Relaxed crystal structures

CrVW2O8 (Cmmm), relaxed in r2SCAN+U:
{"group": "Cmmm", "cell": {"a": 6.386, "b": 6.486, "c": 6.259}, "sites": [["Cr", "2a", 0, 0, 0], ["V", "2d", 0, 0, 0.5], ["W", "4l", 0, 0.5, 0.2485], ["O", "4i", 0, 0.3052, 0], ["O", "4j", 0, 0.3051, 0.5], ["O", "8o", 0.2013, 0, 0.2466]]}

Cr3WO8 (Cmmm), relaxed in r2SCAN+U:
{"group": "Cmmm", "cell": {"a": 6.488, "b": 6.343, "c": 5.932}, "sites": [["W", "2a", 0, 0, 0], ["Cr", "2d", 0, 0, 0.5], ["Cr", "4l", 0, 0.5, 0.2563], ["O", "4i", 0, 0.3022, 0], ["O", "4j", 0, 0.3003, 0.5], ["O", "8o", 0.195, 0, 0.2413]]}

Cr3WO8 (Immm), relaxed in r2SCAN+U:
{"group": "Immm", "cell": {"a": 6.498, "b": 6.339, "c": 5.932}, "sites": [["W", "2a", 0, 0, 0], ["Cr", "2c", 0.5, 0.5, 0], ["Cr", "4j", 0.5, 0, 0.2449], ["O", "4g", 0, 0.3028, 0], ["O", "4h", 0, 0.2996, 0.5], ["O", "8m", 0.1946, 0, 0.2413]]}

Cr2VWO8 (Immm), relaxed in r2SCAN+U:
{"group": "Immm", "cell": {"a": 6.513, "b": 6.337, "c": 5.965}, "sites": [["W", "2a", 0, 0, 0], ["V", "2c", 0.5, 0.5, 0], ["Cr", "4j", 0.5, 0, 0.2461], ["O", "4g", 0, 0.302, 0], ["O", "4h", 0, 0.2921, 0.5], ["O", "8m", 0.1949, 0, 0.2401]]}

Cr3MoO8 (Cmmm), relaxed in r2SCAN+U:
{"group": "Cmmm", "cell": {"a": 6.477, "b": 6.342, "c": 5.912}, "sites": [["Mo", "2a", 0, 0, 0], ["Cr", "2d", 0, 0, 0.5], ["Cr", "4l", 0, 0.5, 0.2555], ["O", "4i", 0, 0.3029, 0], ["O", "4j", 0, 0.3004, 0.5], ["O", "8o", 0.1953, 0, 0.2412]]}

Cr3MoO8 (C2/m), relaxed in r2SCAN+U:
{"group": "C2/m", "cell": {"a": 9.086, "b": 5.9, "c": 4.539, "beta": 91.13}, "sites": [["Cr", "2a", 0, 0, 0], ["Cr", "4f", 0.25, 0.25, 0.5], ["Mo", "2b", 0, 0.5, 0], ["O", "4i", 0.1509, 0, 0.3058], ["O", "4i", 0.3472, 0, 0.7011], ["O", "8j", 0.0973, 0.2594, 0.8037]]}

CrMoO4 (Cmmm), relaxed in HSE06:
{"group": "Cmmm", "cell": {"a": 6.691, "b": 6.434, "c": 5.746}, "sites": [["Cr", "2a", 0, 0, 0], ["Cr", "2d", 0, 0, 0.5], ["Mo", "4l", 0, 0.5, 0.2693], ["O", "4g", 0.3072, 0, 0], ["O", "4h", 0.2852, 0, 0.5], ["O", "8n", 0, 0.2069, 0.2513]]}

CrMoO4 (Cmmm), relaxed in PBE+U:
{"group": "Cmmm", "cell": {"a": 6.419, "b": 6.549, "c": 3.105}, "sites": [["Cr", "2a", 0, 0, 0], ["Mo", "2c", 0, 0.5, 0.5], ["O", "4i", 0, 0.3043, 0], ["O", "4h", 0.2001, 0, 0.5]]}
